Relaxed structures from a DFT study of gaseous SnEt4; name: tetraethyltin

They can include metastable forms and fragments. An ion may have rearranged or come apart. Learned potentials proposed many of the starting structures.

The neutral form of SnEt4 (8 C, 20 H and 1 Sn atoms, singlet), relaxed in ωB97X-D3(BJ):
29
pbc="F F F"
Sn -0.006 -0.029 -0.015
C -1.059 2.843 -0.158
C -1.42 1.501 0.487
H -0.066 3.193 0.169
H -1.783 3.637 0.093
H -1.027 2.766 -1.258
H -2.422 1.171 0.167
H -1.463 1.594 1.584
C -1.348 -0.385 -2.747
C 0.051 -0.205 -2.15
H -1.844 -1.287 -2.35
H -2.001 0.472 -2.508
H -1.326 -0.483 -3.846
H 0.7 -1.056 -2.415
H 0.538 0.693 -2.564
C 0.526 -2.973 0.649
C -0.564 -1.914 0.836
H 1.471 -2.667 1.128
H 0.746 -3.142 -0.418
H 0.242 -3.948 1.081
H -0.783 -1.764 1.907
H -1.51 -2.242 0.373
C 1.899 0.596 2.301
C 1.912 0.517 0.771
H 1.617 -0.37 2.752
H 2.882 0.876 2.715
H 1.17 1.342 2.659
H 2.209 1.484 0.333
H 2.656 -0.219 0.425

The cation of SnEt4 (8 C, 20 H and 1 Sn atoms, charge +1, doublet), relaxed in ωB97X-D3(BJ):
29
pbc="F F F"
Sn -0.43 0.423 0.172
C -2.122 -1.458 -1.581
C -1.855 -1.119 -0.112
H -2.923 -2.208 -1.667
H -2.439 -0.575 -2.157
H -1.233 -1.881 -2.075
H -2.772 -0.75 0.38
H -1.529 -1.997 0.466
C 0.616 3.13 -0.82
C -0.558 2.169 -1.022
H 1.575 2.682 -1.128
H 0.715 3.444 0.231
H 0.48 4.041 -1.422
H -0.666 1.86 -2.073
H -1.515 2.643 -0.742
C 1.725 -1.912 -0.462
C 1.433 -0.608 -1.106
H 2.08 -1.809 0.574
H 2.555 -2.386 -1.03
H 0.878 -2.613 -0.509
H 2.119 0.235 -0.941
H 0.888 -0.592 -2.06
C 0.223 -0.632 2.974
C 0.525 0.558 2.06
H 0.567 -1.585 2.542
H 0.726 -0.514 3.946
H -0.855 -0.732 3.173
H 1.606 0.681 1.883
H 0.184 1.507 2.505
